Relaxed crystal structures

CaAu2Ge2 (I4/mmm), relaxed in PBE:
{"group": "I4/mmm", "cell": {"a": 4.529, "c": 10.325}, "sites": [["Ca", "2a", 0, 0, 0], ["Au", "4d", 0, 0.5, 0.25], ["Ge", "4e", 0, 0, 0.3801]]}

CaIr2Ge2 (I4/mmm), relaxed in PBE:
{"group": "I4/mmm", "cell": {"a": 4.191, "c": 10.447}, "sites": [["Ca", "2a", 0, 0, 0], ["Ir", "4d", 0, 0.5, 0.25], ["Ge", "4e", 0, 0, 0.3754]]}

CaRu2Ge2 (I4/mmm), relaxed in PBE:
{"group": "I4/mmm", "cell": {"a": 4.286, "c": 10.038}, "sites": [["Ca", "2a", 0, 0, 0], ["Ru", "4d", 0, 0.5, 0.25], ["Ge", "4e", 0, 0, 0.367]]}

CaRu2Si2 (I4/mmm), relaxed in PBE:
{"group": "I4/mmm", "cell": {"a": 4.212, "c": 9.643}, "sites": [["Ca", "2a", 0, 0, 0], ["Ru", "4d", 0, 0.5, 0.25], ["Si", "4e", 0, 0, 0.3648]]}

CaOs2B2 (I4/mmm), relaxed in PBE:
{"group": "I4/mmm", "cell": {"a": 4.017, "c": 9.937}, "sites": [["Ca", "2a", 0, 0, 0], ["Os", "4d", 0, 0.5, 0.25], ["B", "4e", 0, 0, 0.314]]}

CaIr2B2 (I4/mmm), relaxed in PBE:
{"group": "I4/mmm", "cell": {"a": 3.908, "c": 9.86}, "sites": [["Ca", "2a", 0, 0, 0], ["Ir", "4d", 0, 0.5, 0.25], ["B", "4e", 0, 0, 0.3364]]}

CaRe2B2 (I4/mmm), relaxed in PBE:
{"group": "I4/mmm", "cell": {"a": 4.024, "c": 10.336}, "sites": [["Ca", "2a", 0, 0, 0], ["Re", "4d", 0, 0.5, 0.25], ["B", "4e", 0, 0, 0.3169]]}

CaW2B2 (I4/mmm), relaxed in PBE:
{"group": "I4/mmm", "cell": {"a": 3.829, "c": 11.046}, "sites": [["Ca", "2a", 0, 0, 0], ["W", "4d", 0, 0.5, 0.25], ["B", "4e", 0, 0, 0.3568]]}
